Relaxed point defects in NH4ScAs2O7 (P21/c)

Each is one defect in a periodic cell, named by the atoms that it adds and removes. Nearby atoms may have rearranged, and its site needn't be the most stable one. Unless it was free, the lattice is the bulk crystal's, which may come from another functional.

One O vacancy (As16H32N8O55Sc8), relaxed in HSE06:
119
Lattice="-5.216 0 -8.3647 -5.216 -10.8192 -8.3647 -10.5274 0 8.5705" pbc="T T T"
O -11.091 -10.702 -14.806
O -12.73 -9.603 -12.618
H -11.071 -8.097 -12.296
N -10.6 -7.252 -11.964
H -9.756 -7.477 -11.411
O -14.888 -10.242 -10.973
O -7.048 -10.244 -11.049
As -13.21 -9.752 -11.046
O -7.292 -4.634 -10.717
O -8.128 -7.782 -10.443
O -9.625 -10.094 -10.348
O -13.092 -8.313 -10.208
As -8.167 -9.387 -9.99
As -16.045 -9.429 -9.912
O -9.884 -4.896 -9.936
N -6.51 -1.588 -8.877
H -12.198 -8.619 -8.56
O -6.323 -6.259 -8.539
O -15.55 -9.755 -8.353
O -7.663 -9.721 -8.437
H -11.423 -10.04 -8.163
H -19.285 -10.073 -8.09
O -11.857 -4.489 -8.088
H -6.149 -2.154 -8.101
N -11.811 -9.17 -7.78
H -4.685 -9.417 -7.301
H -11.064 -8.689 -7.261
H -18.908 -8.696 -7.233
H -12.576 -9.443 -7.146
As -6.69 -6.408 -6.949
As -14.56 -6.412 -6.82
O -8.353 -5.924 -6.7
O -5.21 -2.549 -6.44
O -13.776 -10.693 -6.347
Sc -7.709 -9.667 -6.311
O -9.425 -8.412 -6.289
O -6.507 -7.937 -6.333
O -8.682 -0.679 -6.284
Sc -15.61 -9.687 -6.239
O -17.335 -8.39 -6.235
O -14.438 -7.948 -6.196
O -10.139 -2.991 -6.174
Sc -11.872 -4.276 -6.068
Sc -4.023 -4.263 -6.061
O -5.837 -5.29 -6.039
O -10.917 -6.13 -5.883
O -13.71 -5.321 -5.888
As -9.449 -6.855 -5.673
As -17.363 -6.82 -5.658
As -5.087 -1.089 -5.614
H -7.116 -4.14 -5.163
H -8.597 -3.314 -5.186
H -14.799 -4.128 -4.886
N -7.812 -3.638 -4.592
H -5.134 -6.692 -4.415
O -15.501 -9.657 -4.199
H -12.931 -6.482 -4.238
O -8.86 -6.726 -4.134
O -16.901 -6.645 -4.079
O -4.107 -4.091 -4.107
H -7.348 -2.867 -4.108
H -16.225 -4.171 -4.029
O -12.016 -4.085 -4.032
O -5.516 -1.227 -4.032
H -13.697 -7.908 -3.923
H -8.169 -4.282 -3.882
N -13.233 -7.11 -3.49
H -14.966 -3.257 -3.432
H -6.053 -6.698 -3.03
H -12.42 -7.405 -2.929
H -13.912 -6.582 -2.895
As -15.89 -9.781 -2.606
As -11.49 -4.003 -2.456
As -3.563 -3.95 -2.536
O -9.977 -4.689 -2.309
O -7.179 -5.542 -2.236
Sc -9.069 -6.535 -2.062
O -15.047 -5.546 -2.072
O -10.785 -7.817 -1.991
Sc -16.851 -6.508 -1.998
O -6.512 -2.894 -1.984
O -3.621 -2.382 -1.968
Sc -5.362 -1.132 -1.968
O -12.274 -10.139 -1.912
O -14.337 -2.966 -1.87
O -11.488 -2.428 -1.863
Sc -13.238 -1.213 -1.892
O -7.203 -0.152 -1.865
O -15.745 -8.323 -1.801
O -12.533 -4.95 -1.463
As -6.349 -4.414 -1.331
As -14.245 -4.457 -0.99
H -2.047 -2.053 -1.041
H -8.404 -1.412 -1.048
H -9.939 -2.127 -0.932
N -9.169 -1.671 -0.412
H -14.822 -8.649 -0.17
O -9.011 -6.322 -0.057
H -1.673 -0.714 -0.128
H -9.53 -0.794 -0.019
O -5.399 -1.086 0.149
O -13.325 -1.04 0.236
H -8.792 -2.236 0.359
N -14.446 -9.182 0.626
O -11.01 -5.9 1.747
As -4.915 -1.391 1.711
As -12.811 -1.439 1.764
O -7.845 -2.519 2.038
O -12.905 -3.071 2.112
O -11.342 -0.784 2.163
O -13.603 -6.081 2.374
O -6.068 -0.552 2.74
As -7.743 -1.064 2.852
O -13.925 -0.637 2.873
H -10.582 -2.783 3.515
N -10.234 -3.573 4.056
O -8.16 -1.173 4.435
O -9.878 -0.175 6.572
H -11.046 -1.32 7.431
